Relaxed crystal structures

Ga2Se5 (I4/m), relaxed in r2SCANh:
{"group": "I4/m", "cell": {"a": 7.404, "c": 6.445}, "sites": [["Ga", "4d", 0, 0.5, 0.25], ["Se", "2a", 0, 0, 0], ["Se", "8h", 0.1652, 0.319, 0]]}

Ga2Se5 (C2), relaxed in r2SCANh:
{"group": "C2", "cell": {"a": 12.878, "b": 3.881, "c": 9.404, "beta": 126.45}, "sites": [["Ga", "4c", 0.3753, 0, 0.6017], ["Se", "2a", 0, 0.1062, 0], ["Se", "4c", 0.1802, -0.0024, 0.5946], ["Se", "4c", 0.4228, -0.0171, 0.1211]]}

GaSe (Pnnm), relaxed in r2SCANh:
{"group": "Pnnm", "cell": {"a": 5.881, "b": 9.276, "c": 3.841}, "sites": [["Ga", "4g", 0.0667, 0.1256, 0], ["Se", "4g", 0.8177, 0.3378, 0]]}

Ga2Se5 (Pnnm), relaxed in r2SCANh:
{"group": "Pnnm", "cell": {"a": 6.32, "b": 15.273, "c": 3.761}, "sites": [["Ga", "4g", 0.8782, 0.2077, 0], ["Se", "2b", 0, 0, 0.5], ["Se", "4g", 0.2684, 0.2007, 0], ["Se", "4g", 0.7476, 0.0635, 0]]}

Ga2Se5 (P21212), relaxed in r2SCANh:
{"group": "P2_12_12", "cell": {"a": 6.259, "b": 15.345, "c": 3.852}, "sites": [["Ga", "4c", 0.8788, 0.2079, 0.7455], ["Se", "2a", 0, 0, 0.3566], ["Se", "4c", 0.2718, 0.2016, 0.757], ["Se", "4c", 0.7397, 0.0651, 0.7291]]}

GaSe (I4/mcm), relaxed in r2SCANh:
{"group": "I4/mcm", "cell": {"a": 7.803, "c": 6.258}, "sites": [["Ga", "4a", 0, 0, 0.25], ["Ga", "4b", 0, 0.5, 0.25], ["Se", "8h", 0.1674, 0.6674, 0]]}

Ga2Se3 (C2/m), relaxed in r2SCANh:
{"group": "C2/m", "cell": {"a": 16.593, "b": 3.816, "c": 7.371, "beta": 102.51}, "sites": [["Ga", "4i", 0.0864, 0, 0.8043], ["Ga", "4i", 0.3392, 0, 0.6843], ["Se", "4i", 0.1804, 0, 0.1039], ["Se", "4i", 0.1715, 0, 0.5647], ["Se", "4i", 0.4997, 0, 0.2538]]}

Ga2Se5 (I4/m), relaxed in HSEsol:
{"group": "I4/m", "cell": {"a": 7.248, "c": 6.397}, "sites": [["Ga", "4d", 0, 0.5, 0.25], ["Se", "2a", 0, 0, 0], ["Se", "8h", 0.1722, 0.319, 0]]}
